Relaxed structures from a DFT study of interstitial O near the interface of SiO2 on Si3N4

They can include metastable forms and reference structures, such as a clean host or a free molecule. Learned potentials proposed many of the starting structures, and made any amorphous part.

A periodic cell (H11N81O75Si97), relaxed in r2SCAN:
264
Lattice="11.3 0 0 0 11.3 0 0.0291 0.0511 25.4063" pbc="T T T"
O 6.299 10.146 0.126
Si 6.873 8.63 0.241
N 1.789 6.473 0.298
Si 3.21 9.741 0.301
O 10.511 10.599 0.314
O 8.982 5.924 0.365
N 10.716 7.873 0.422
Si 9.63 2.246 0.647
O 4.978 5.938 0.781
N 4.183 8.374 0.806
O 11.082 2.941 0.903
N 1.668 9.277 0.853
Si 1.152 2.009 1.029
Si 6.112 4.817 1.062
N 3.772 11.153 1.083
N 8.294 3.095 1.23
Si 3.478 3.822 1.275
Si 5.504 10.914 1.268
Si 10.008 6.624 1.403
N 6.256 1.046 1.586
O 2.562 2.529 1.633
N 5.084 3.518 1.694
N 9.258 0.873 1.805
N 6.635 7.969 1.825
Si 1.528 6.126 1.915
Si 10.618 11.131 1.876
Si 7.767 1.6 2.032
N 11.206 5.507 1.966
N 0.676 0.883 2.198
N 2.71 4.953 2.281
N 7.106 5.289 2.407
Si 5.035 8.417 2.363
Si 1.304 9.193 2.548
Si 5.513 2.163 2.698
Si 8.035 3.895 2.738
N 10.982 9.769 2.841
N 5.211 10.056 2.789
Si 7.406 6.926 2.945
N 9.16 7.097 2.908
H 10.269 9.055 2.947
Si 3.761 11.017 2.876
N 1.491 7.537 3.018
N 7.076 2.559 3.365
Si 10.982 4.618 3.418
H 3.659 6.859 3.456
N 2.385 10.176 3.492
N 4.314 1.26 3.621
N 0.879 3.424 3.705
N 9.481 3.856 3.67
N 4.422 7.481 3.678
Si 0.703 1.696 3.808
Si 2.393 4.228 3.795
H 9.7 1.804 4.016
N 10.456 1.274 4.417
N 11.192 5.995 4.615
Si 9.682 6.71 4.553
N 6.851 7.346 4.582
N 2.446 5.654 4.674
Si 1.381 6.913 4.654
N 1.954 1.142 4.883
N 3.46 3.513 4.929
Si 3.523 1.856 5.089
Si 5.264 7.199 5.148
Si 1.892 10.714 5.073
H 7.321 2.481 5.173
N 8.495 5.535 5.17
Si 9.022 3.957 5.383
N 0.326 10.406 5.643
Si 10.275 0.313 5.76
N 7.993 2.702 5.915
Si 3.334 4.963 5.903
Si 7.806 6.825 5.939
N 9.279 7.779 5.856
N 4.881 5.659 6.013
N 1.932 7.712 6.103
H 10.994 4.726 6.209
N 3.081 10.16 6.216
N 8.909 10.692 6.261
H 5.539 10.699 6.399
N 10.289 4.045 6.471
N 5.094 8.283 6.531
N 4.147 1.555 6.692
Si 3.39 8.54 6.751
Si 9.298 9.095 6.889
Si 4.274 11.151 6.967
N 10.766 0.869 7.277
N 2.289 5.136 7.3
Si 0.372 10.659 7.343
Si 5.779 5.268 7.447
N 7.005 6.541 7.413
Si 7.435 2.467 7.519
Si 1.876 6.783 7.591
N 6.04 3.539 7.665
N 7.693 9.155 7.733
Si 7.959 10.891 7.733
N 6.767 0.859 7.917
Si 6.33 8.129 7.855
N 10.757 9.347 7.945
N 1.645 0.191 8.146
Si 4.639 2.566 8.109
Si 10.256 3.696 8.105
N 0.593 3.133 8.292
N 3.174 7.677 8.271
Si 0.546 1.473 8.416
N 8.917 2.653 8.428
Si 1.929 4.097 8.615
N 0.547 6.988 8.615
N 4.214 10.835 8.694
N 3.233 3.122 8.911
N 4.877 5.545 8.861
Si 5.649 0.371 9.248
Si 0.327 8.594 9.19
N 8.873 11.146 9.16
N 10.143 4.859 9.339
Si 4.266 7.019 9.45
Si 2.603 10.96 9.442
H 9.223 5.247 9.507
N 5.603 8.137 9.467
Si 9.4 1.443 9.555
H 5.216 4.968 9.623
N 5.053 1.855 9.724
Si 0.089 5.882 9.85
N 1.708 9.531 9.883
N 11.08 1.221 9.959
N 1.575 4.963 10.091
N 6.467 10.633 10.287
Si 3.522 2.313 10.434
N 2.396 0.972 10.685
Si 8.059 11.159 10.652
N 11.095 8.313 10.808
Si 5.876 9.122 10.847
N 8.432 1.568 10.945
N 10.636 6.937 10.989
N 3.788 6.519 11.056
Si 2.763 5.084 11.334
Si 0.63 0.788 11.37
Si 1.214 9.081 11.483
N 3.567 3.539 11.69
O 7.052 8.739 11.937
N 4.483 9.156 11.927
N 8.728 10.749 12.209
N 0.907 10.567 12.27
Si 3.768 7.639 12.379
Si 9.078 1.175 12.458
N 2.062 8.004 12.539
N 10.789 1.56 12.577
Si 10.307 6.681 12.675
O 2.047 5.394 12.765
H 9.547 5.428 12.868
O 5.54 4.81 12.963
Si 7.445 9.964 12.982
N 6.095 11.101 12.988
Si 4.462 3.589 13.216
Si 1.2 6.683 13.308
H 10.084 8.894 13.337
Si 4.629 10.269 13.296
N 9.555 8.032 13.413
O 5.366 2.285 13.484
O 3.254 11.115 13.472
O 8.025 1.689 13.608
Si 1.705 10.694 13.791
Si 6.486 1.212 13.881
N 4.577 7.079 13.88
Si 5.94 5.981 14.011
O 7.361 6.815 14.039
Si 0.103 1.845 14.125
O 1.136 3.077 14.22
O 0.932 0.538 14.598
O 3.557 3.763 14.593
Si 8.355 8.009 14.619
N 7.608 9.553 14.65
O 1.63 9.434 14.781
O 1.363 6.812 14.915
N 4.919 9.622 14.885
O 10.209 2.088 15.165
Si 4.619 8.024 15.349
O 6.382 0.651 15.42
Si 2.224 3.296 15.416
O 6.134 5.137 15.396
Si 6.325 10.317 15.619
Si 1.764 8.138 15.727
O 9.027 7.883 16.086
O 2.443 1.877 16.226
O 3.28 7.928 16.234
O 5.818 7.47 16.332
O 1.526 4.348 16.48
Si 6.4 5.994 16.748
Si 10.203 2.033 16.771
O 10.575 5.92 16.792
O 0.86 8.337 17.029
O 8.729 1.563 17.174
O 6.193 10.087 17.23
O 0.091 1.084 17.3
O 7.912 6.029 17.337
Si 9.331 6.836 17.27
Si 1.695 0.985 17.403
O 10.467 3.475 17.411
Si 0.192 4.714 17.369
O 1.958 10.673 17.583
O 5.52 5.258 17.848
Si 1.217 9.368 18.23
O 4.718 2.874 18.347
Si 7.985 1.845 18.571
O 7.311 3.32 18.615
Si 5.834 10.851 18.622
O 4.375 0.242 18.733
O 2.28 1.706 18.733
O 9.693 7.528 18.705
O 6.823 0.788 18.775
Si 5.833 3.977 18.769
O 11.068 9.795 18.819
O 0.54 5.085 18.891
Si 3.853 1.734 19.111
O 2.101 8.514 19.307
Si 9.965 8.878 19.58
O 9.079 1.533 19.713
O 8.537 9.597 19.776
O 6.014 9.894 19.927
O 5.735 4.615 20.243
O 3.829 6.574 20.214
Si 0.723 4.992 20.491
Si 2.512 7.494 20.513
O 3.965 2.184 20.658
O 1.839 3.843 20.715
O 1.301 6.465 20.911
Si 7.349 9.878 20.857
Si 4.825 5.633 21.108
O 10.58 8.751 21.085
Si 8.969 1.017 21.246
O 10.644 4.568 21.291
O 7.662 0.057 21.495
Si 3.131 3.277 21.505
O 10.239 0.087 21.615
O 2.92 8.442 21.771
O 8.939 2.434 22.037
O 3.961 4.583 22.002
O 5.784 6.565 21.985
O 7.25 8.745 22.012
Si 10.837 9.981 22.142
O 1.124 10.276 22.343
Si 10.031 3.569 22.455
O 2.647 2.45 22.781
Si 6.809 7.428 22.874
O 11.268 2.678 22.975
Si 2.188 9.226 22.965
O 8.096 6.511 23.266
O 10.124 9.488 23.5
Si 1.394 2.926 23.652
O 9.332 4.346 23.7
O 1.44 4.611 23.718
O 1.254 8.17 23.773
O 3.675 6.56 23.98
O 3.219 9.851 24.059
Si 8.324 5.385 24.427
N 6.111 7.793 24.394
Si 2.539 5.504 24.535
H 9.544 1.795 24.688
O 1.495 1.861 24.874
O 6.904 4.792 24.996
O 3.363 4.236 25.134
Si 4.694 7.18 25.119
Si 9.961 9.28 25.086
Si 1.067 7.997 25.362
O 8.444 8.898 25.355

A periodic cell (H22N162O151Si194, charge +1, net moment 1 μB), relaxed in HSE06:
529
Lattice="11.3 11.3 0 -11.3 11.3 0 0.0291 0.0511 25.4063" pbc="T T T"
O 6.298 10.141 0.132
Si 6.872 8.626 0.239
O -4.989 10.143 0.153
N 1.794 6.47 0.313
Si -4.429 8.623 0.26
Si -8.081 9.726 0.313
Si 3.215 9.733 0.308
O -0.803 10.592 0.346
O 10.51 10.585 0.318
O -2.298 5.907 0.363
N -0.578 7.872 0.447
O -2.293 17.205 0.368
N 1.791 17.773 0.355
N -0.58 19.17 0.44
Si -1.658 2.24 0.667
Si -1.67 13.555 0.707
O 5.002 5.919 0.787
N -7.105 8.368 0.826
N 4.193 8.368 0.806
O 4.988 17.226 0.801
O -0.214 2.941 0.933
N 1.676 9.272 0.868
N 1.68 20.565 0.882
Si 1.159 2.02 1.049
O -0.221 14.25 0.962
N -7.517 11.14 1.096
N 3.776 11.146 1.094
Si 1.151 13.329 1.068
Si -5.164 16.097 1.08
Si 6.12 16.104 1.074
N -3.003 3.082 1.243
Si 3.493 3.82 1.294
Si -5.786 10.906 1.295
Si 5.505 10.905 1.276
N -3.003 14.397 1.308
Si 3.477 15.138 1.331
Si -1.289 6.615 1.409
Si -1.287 17.917 1.413
N -5.028 12.333 1.636
N 6.261 12.334 1.602
O -8.733 13.835 1.661
O 2.553 13.851 1.687
N -6.203 14.808 1.717
N 5.088 14.816 1.72
N -4.668 7.961 1.846
N 6.631 7.964 1.823
N -2.035 12.176 1.846
N 9.269 12.17 1.817
Si 1.531 6.123 1.926
Si -0.678 11.133 1.901
Si 10.626 11.124 1.874
N -0.089 5.505 1.982
Si 7.773 12.889 2.041
N -0.095 16.811 2.013
Si 1.525 17.437 1.976
Si -3.524 12.899 2.093
N 0.681 0.88 2.207
N 0.682 12.185 2.224
N 2.717 4.952 2.294
N 2.719 16.271 2.346
N -4.184 5.278 2.417
Si -6.264 8.412 2.384
Si 5.037 8.415 2.363
N -4.189 16.585 2.434
Si 1.31 9.194 2.558
Si 1.304 20.491 2.575
Si -3.261 3.884 2.745
Si -5.782 13.455 2.729
Si 5.522 13.455 2.706
N -6.091 10.05 2.811
N 5.208 10.053 2.797
Si -3.269 15.196 2.814
N -2.141 7.085 2.914
H -1.018 9.052 2.944
N -0.308 9.77 2.864
Si -7.541 11.009 2.887
Si 3.763 11.019 2.883
Si -3.899 18.226 2.946
N -2.146 18.407 2.901
H -1.029 20.357 2.942
N -0.317 21.073 2.852
Si -3.896 6.912 2.955
N 1.493 7.535 3.025
N 1.475 18.844 3.087
Si -0.313 4.612 3.426
H 3.662 6.846 3.443
N -4.229 13.85 3.427
N 7.085 13.845 3.374
N -8.916 10.178 3.513
N 2.388 10.177 3.508
Si -0.322 15.92 3.465
H 3.633 18.181 3.481
N -6.99 12.549 3.636
N 4.317 12.566 3.633
N 0.877 3.412 3.714
N -1.815 3.853 3.679
N -6.886 7.48 3.7
N 4.412 7.479 3.675
N 0.876 14.73 3.748
Si 0.705 1.683 3.816
Si 2.389 4.21 3.795
Si 0.712 13.002 3.825
N -1.812 15.149 3.752
Si 2.381 15.542 3.851
H -1.599 1.774 4.026
H -1.56 13.21 4.089
N -0.835 1.268 4.441
N -0.839 12.597 4.438
Si -1.646 18.014 4.536
N -0.107 5.99 4.625
Si -1.62 6.7 4.55
Si 1.384 6.901 4.645
N -4.46 7.33 4.593
N 6.837 7.381 4.574
N 2.438 5.635 4.679
N 2.414 16.964 4.741
N -0.14 17.294 4.654
Si 1.343 18.216 4.729
N 3.457 3.5 4.933
N -9.349 12.433 4.901
N 1.964 12.445 4.895
N 3.434 14.825 4.993
Si 5.257 7.2 5.138
Si -9.408 10.706 5.094
Si 1.89 10.724 5.079
Si -7.779 13.142 5.095
Si 3.528 13.163 5.098
N -2.865 16.852 5.122
N -2.799 5.531 5.179
Si -6.048 7.189 5.165
H -3.889 13.762 5.215
H 7.347 13.764 5.163
Si -2.272 3.951 5.383
Si -2.274 15.32 5.468
N 0.32 10.436 5.661
N 0.326 21.694 5.67
Si -1.031 11.636 5.77
Si 10.289 11.596 5.775
N -2.035 19.074 5.849
Si 3.345 4.949 5.891
Si -3.496 6.823 5.937
N -2.025 7.779 5.851
N 8.005 13.995 5.915
Si -3.515 18.148 5.923
N 4.883 5.657 6
N -3.245 14.011 5.976
Si 3.307 16.281 5.966
N 4.867 16.957 6.034
N 1.948 7.701 6.092
H -0.308 4.733 6.201
N -8.229 10.133 6.238
N 3.062 10.165 6.238
N 1.861 18.989 6.22
N -2.384 10.701 6.276
N 8.921 10.677 6.272
H -5.759 10.684 6.43
H 5.534 10.665 6.428
H -0.463 16.3 6.386
N -1.006 4.05 6.475
N 5.085 8.28 6.527
N -6.229 8.266 6.554
Si 3.39 8.546 6.739
N -7.152 12.84 6.699
N 4.166 12.841 6.69
N -1.135 15.598 6.672
Si -7.941 8.513 6.797
Si -2.013 9.1 6.871
Si -2.005 20.379 6.892
Si -7.037 11.132 6.979
Si 4.27 11.145 6.973
N -0.55 0.84 7.31
N 2.309 5.123 7.302
N -0.56 12.185 7.304
N -4.29 6.541 7.413
Si 0.358 10.692 7.351
N 2.284 16.457 7.382
Si -5.515 16.573 7.43
Si 5.789 16.561 7.443
N -4.305 17.852 7.398
Si 0.361 21.918 7.373
Si 7.441 13.761 7.513
Si 1.916 6.765 7.559
Si -3.843 13.789 7.564
N -3.604 9.159 7.729
N 7.689 9.152 7.729
Si -3.332 10.896 7.748
Si 7.966 10.883 7.733
N -5.252 14.845 7.665
N 6.052 14.831 7.66
Si 1.834 18.084 7.747
Si -4.973 8.128 7.848
Si 6.325 8.133 7.842
N -0.534 9.351 7.946
N 6.772 12.15 7.907
N -4.513 12.169 7.929
N -0.544 20.575 7.949
Si -1.038 3.682 8.097
N -9.659 11.48 8.139
Si 4.661 13.845 8.1
Si -6.646 13.858 8.097
N 1.62 11.506 8.175
N 0.599 3.131 8.305
N 3.169 7.692 8.267
N 0.571 14.463 8.311
Si -1.062 15.098 8.265
N 3.173 18.981 8.329
Si 0.55 1.46 8.42
N -2.38 2.658 8.432
Si 0.522 12.803 8.433
N -2.383 14.009 8.528
Si 1.943 4.088 8.615
N 0.577 6.978 8.585
Si 1.951 15.365 8.647
N -7.091 10.828 8.704
N 4.201 10.839 8.703
N 4.882 5.556 8.84
N -8.045 14.435 8.911
N 3.242 14.365 8.898
N 4.905 16.828 8.864
N 0.585 18.243 8.943
Si 0.411 8.593 9.104
N -2.425 11.149 9.185
N 8.865 11.14 9.169
Si -5.65 11.663 9.238
Si 5.655 11.665 9.235
N -1.157 4.88 9.323
Si 0.233 19.894 9.299
H -2.079 5.279 9.441
Si 4.282 7.031 9.422
Si -8.71 10.948 9.438
Si 2.605 10.979 9.447
Si 4.299 18.306 9.447
N -5.678 8.134 9.463
N 5.6 8.155 9.456
Si 9.403 12.733 9.544
Si -1.901 12.746 9.593
N -1.092 16.166 9.604
H -6.06 16.292 9.602
H 5.279 16.273 9.624
N -6.239 13.149 9.703
N 5.078 13.146 9.716
Si 0.122 5.861 9.784
N 1.702 9.52 9.893
N 1.684 20.834 9.869
N -0.222 1.235 9.958
N -0.218 12.533 9.985
N 1.585 4.973 10.118
N 1.704 16.136 10.174
H -1.94 16.153 10.15
Si 0.241 17.042 10.211
N -4.84 10.635 10.293
N 6.455 10.639 10.292
Si -7.761 13.595 10.414
Si 3.553 13.588 10.433
N -0.198 8.276 10.745
Si -3.254 11.153 10.671
Si 8.044 11.176 10.658
N -8.909 12.289 10.656
N 2.401 12.261 10.704
Si -5.445 9.126 10.843
Si 5.856 9.133 10.846
N -0.634 7.037 10.937
N 8.437 12.876 10.937
N -0.408 19.972 10.887
N 3.819 6.518 11.019
N -2.862 12.843 10.992
N 3.862 17.792 11.044
H -2.513 18.331 11.044
Si 2.857 5.058 11.311
Si 0.638 0.849 11.365
Si 0.641 12.097 11.382
Si 2.92 16.326 11.358
Si 1.235 9.1 11.502
Si 1.157 20.504 11.464
N -7.694 14.804 11.671
N 3.662 14.778 11.713
N -0.139 17.55 11.849
Si -1.338 18.831 11.77
O -4.273 8.719 11.929
O 7.034 8.753 11.93
N 4.448 9.146 11.932
N -6.844 9.169 11.908
H -2.502 5.674 12.183
N -2.589 10.705 12.223
N 8.714 10.768 12.207
Si -7.554 7.639 12.324
N 0.931 10.556 12.284
N -10.366 10.672 12.268
Si 3.762 7.606 12.36
Si 9.087 12.486 12.45
N 2.023 19.312 12.396
Si -1.428 6.618 12.478
N 1.976 7.887 12.476
Si -2.22 12.424 12.497
N -0.512 1.607 12.575
N -0.504 12.808 12.604
O 2.332 5.372 12.825
O 2.224 16.717 12.786
O -5.771 16.091 12.936
Si 1.145 17.918 12.943
Si -3.891 9.932 12.99
Si 7.457 9.955 12.99
N -5.228 11.065 13.006
N 6.106 11.082 13.003
O 5.58 16.061 12.973
O -0.137 5.867 13.093
H -1.239 8.832 13.24
Si -6.825 14.859 13.225
Si 1.327 6.509 13.345
N -1.822 8.011 13.34
Si -6.706 10.248 13.299
Si 4.642 10.254 13.31
Si 4.513 14.838 13.256
N -1.706 19.46 13.317
O -8.048 11.137 13.495
O 3.277 11.12 13.474
O -5.901 13.57 13.485
H -1.127 20.265 13.527
O 8.047 12.98 13.616
O 5.406 13.549 13.563
O -3.273 12.913 13.654
N -6.69 7.071 13.781
N 4.603 7.07 13.845
Si 1.743 10.692 13.807
Si -9.605 10.753 13.788
Si -4.824 12.467 13.909
Si 6.527 12.474 13.916
O -3.889 18.085 13.892
Si -5.367 5.966 13.993
Si -5.321 17.27 13.951
Si 0.101 1.886 14.128
O -3.926 6.773 14.07
Si 0.116 13.109 14.147
O 1.171 3.083 14.212
O 1.156 14.332 14.218
O 0.843 18.197 14.521
Si -2.904 19.257 14.523
O 3.588 3.705 14.615
Si -2.965 7.994 14.626
N 7.612 9.489 14.643
O 0.942 11.799 14.621
O -10.39 11.87 14.609
O 3.574 15.015 14.602
O 1.709 9.389 14.732
N -3.754 9.503 14.657
O 1.528 20.733 14.667
O 1.354 6.815 14.908
N -6.468 9.572 14.89
N 4.927 9.597 14.886
O -1.071 2.15 15.184
O -1.076 13.341 15.183
Si -6.803 7.952 15.268
Si 4.644 7.991 15.325
O -5.082 16.434 15.327
Si 2.236 3.27 15.434
O -4.973 11.888 15.432
O 6.445 11.889 15.438
Si 2.234 14.571 15.421
O 6.079 16.448 15.394
Si 1.523 19.341 15.469
Si -5.053 10.254 15.627
Si 6.348 10.26 15.627
Si 1.8 8.126 15.723
O 3.038 18.961 15.873
O -2.2 7.861 16.036
O -2.205 19.07 15.962
O 3.308 7.869 16.209
O -8.871 13.155 16.243
O -5.675 7.435 16.344
O 5.85 7.43 16.281
O 2.429 13.166 16.253
O 1.525 4.34 16.476
O 1.539 15.654 16.45
Si -4.987 6.002 16.748
Si -4.872 17.255 16.706
Si -1.075 2.015 16.788
O -0.777 5.859 16.828
Si -1.083 13.292 16.791
O -0.704 17.176 16.82
O 0.799 19.586 16.88
O 0.891 8.339 17.009
O -5.161 10.022 17.233
O 6.186 10.037 17.234
O -2.558 12.835 17.187
O 8.744 12.868 17.175
Si -1.952 18.105 17.231
O 0.084 1.015 17.277
O -3.465 6.118 17.299
Si -1.995 6.827 17.263
O 0.1 12.344 17.325
O -3.379 17.32 17.319
Si 0.2 4.691 17.393
Si -9.614 12.217 17.39
Si 1.702 12.263 17.434
O -0.798 14.733 17.406
Si 0.216 15.974 17.375
O -0.77 3.419 17.484
O -9.342 10.6 17.507
O 1.968 10.653 17.602
O -5.777 16.483 17.756
O 5.499 16.511 17.852
Si 1.212 20.573 18.111
Si 1.225 9.347 18.24
O -6.62 14.139 18.357
O 4.726 14.143 18.402
Si -5.477 10.803 18.627
Si 5.847 10.82 18.624
Si -3.328 13.103 18.571
Si 7.991 13.125 18.571
O -4.021 14.566 18.596
O 7.314 14.597 18.625
O -1.638 7.527 18.691
O -6.926 11.504 18.748
O -4.469 12.024 18.741
O 6.839 12.054 18.74
O -9.036 12.913 18.734
Si -5.49 15.24 18.735
O -1.631 18.83 18.656
O -0.23 9.752 18.819
O 4.392 11.514 18.76
O 2.297 12.972 18.76
Si 5.84 15.253 18.793
O -0.208 21.021 18.751
O 0.573 5.097 18.897
O 0.58 16.311 18.894
Si -7.469 12.987 19.12
Si 3.865 12.998 19.154
O 2.095 19.704 19.186
O 2.103 8.487 19.308
Si -1.346 8.859 19.588
Si -1.323 20.159 19.552
O -2.251 12.817 19.731
O 9.073 12.809 19.719
O -2.769 9.581 19.792
O 8.558 9.583 19.777
O -5.287 9.86 19.936
O 6.038 9.868 19.925
O 3.837 6.578 20.228
O -5.568 15.932 20.181
O 3.831 17.859 20.222
O 5.761 15.924 20.25
Si 0.736 4.981 20.498
Si 2.516 7.485 20.528
Si 0.735 16.251 20.496
Si 2.496 18.767 20.47
O 1.847 3.829 20.718
O -7.359 13.444 20.661
O 3.961 13.442 20.701
O 1.85 15.112 20.752
O 1.312 6.451 20.925
Si -3.957 9.861 20.87
Si 7.368 9.854 20.857
O 1.296 17.735 20.883
Si 4.84 5.621 21.092
O -0.735 8.736 21.094
Si 4.833 16.926 21.114
O -0.698 20.052 21.057
O -0.645 4.553 21.288
Si -2.342 12.297 21.26
Si 8.975 12.296 21.251
O -0.648 15.835 21.288
Si 3.136 3.257 21.506
O -3.652 11.341 21.504
O 7.671 11.333 21.497
Si 3.145 14.555 21.538
O -1.078 11.36 21.623
O 10.24 11.366 21.623
O 2.857 19.746 21.72
O 2.907 8.442 21.78
O -2.34 2.414 22.038
O 3.991 4.553 21.974
O 5.804 6.534 21.982
O -5.526 6.565 22.001
O -4.056 8.733 22.028
O 7.26 8.718 22.006
O 3.984 15.863 22
O -2.343 13.708 22.056
Si -0.463 21.259 22.143
Si -0.475 9.961 22.156
O -10.186 10.261 22.379
O 1.11 10.26 22.351
Si -1.262 3.56 22.456
Si -1.258 14.851 22.465
O -8.646 13.753 22.795
O 2.665 13.759 22.833
Si -4.497 7.419 22.89
Si 6.817 7.407 22.874
O -0.022 2.689 22.995
Si -9.12 9.199 22.969
Si 2.18 9.223 22.977
O -0.015 13.982 23.001
O -3.215 6.499 23.279
O -3.203 17.794 23.281
O -1.174 9.479 23.524
O -1.174 20.755 23.499
Si 1.405 2.935 23.666
O -1.977 4.339 23.686
O 1.459 4.613 23.732
Si 1.404 14.241 23.687
O -1.964 15.637 23.695
O 1.256 8.168 23.793
O 1.447 15.92 23.757
O 1.268 19.442 23.799
O 3.686 6.546 24.001
O 3.669 17.852 24.021
O -8.083 9.814 24.068
O 3.209 9.853 24.069
Si -2.974 5.373 24.432
N -5.188 7.787 24.412
N 6.117 7.785 24.392
Si -2.963 16.669 24.436
Si 2.551 5.498 24.557
Si 2.534 16.806 24.587
H -1.762 13.124 24.741
H 9.565 13.095 24.706
O 1.504 1.884 24.897
O 1.492 13.19 24.917
O -4.386 4.779 25.014
O -4.37 16.065 25.02
Si -6.599 7.169 25.144
Si 4.711 7.163 25.131
Si -1.342 9.274 25.11
Si -1.339 20.566 25.088
O 3.368 4.229 25.155
O 3.347 15.54 25.191
Si 1.072 7.993 25.379
O -2.856 8.88 25.381
O 8.444 8.894 25.364
Si 1.074 19.29 25.39
